Relaxed structures from a DFT study of gaseous W(CO)(N2); name: carbonyl(dinitrogen)tungsten

They can include metastable forms and fragments. An ion may have rearranged or come apart. Learned potentials proposed many of the starting structures.

The neutral form of W(CO)(N2) (1 C, 2 N, 1 O and 1 W atoms, quintet), relaxed in ωB97X-D3(BJ):
5
pbc="F F F"
W -0.027 0.008 0.018
C -1.723 0.405 1.016
O -2.697 0.633 1.589
N 1.759 -0.413 -1.036
N 2.688 -0.634 -1.587

The cation of W(CO)(N2) (1 C, 2 N, 1 O and 1 W atoms, charge +1, sextet), relaxed in ωB97X-D3(BJ):
5
pbc="F F F"
W -0.024 0.004 0.014
C -1.81 0.414 1.1
O -2.749 0.631 1.671
N 1.833 -0.42 -1.114
N 2.749 -0.63 -1.67

The anion of W(CO)(N2) (1 C, 2 N, 1 O and 1 W atoms, charge -1, doublet), relaxed in ωB97X-D3(BJ):
5
pbc="F F F"
W 0.213 1.445 -0.017
C -1.151 0.279 0.499
O -2.005 -0.481 0.82
N 1.18 -0.16 -0.505
N 1.763 -1.083 -0.797
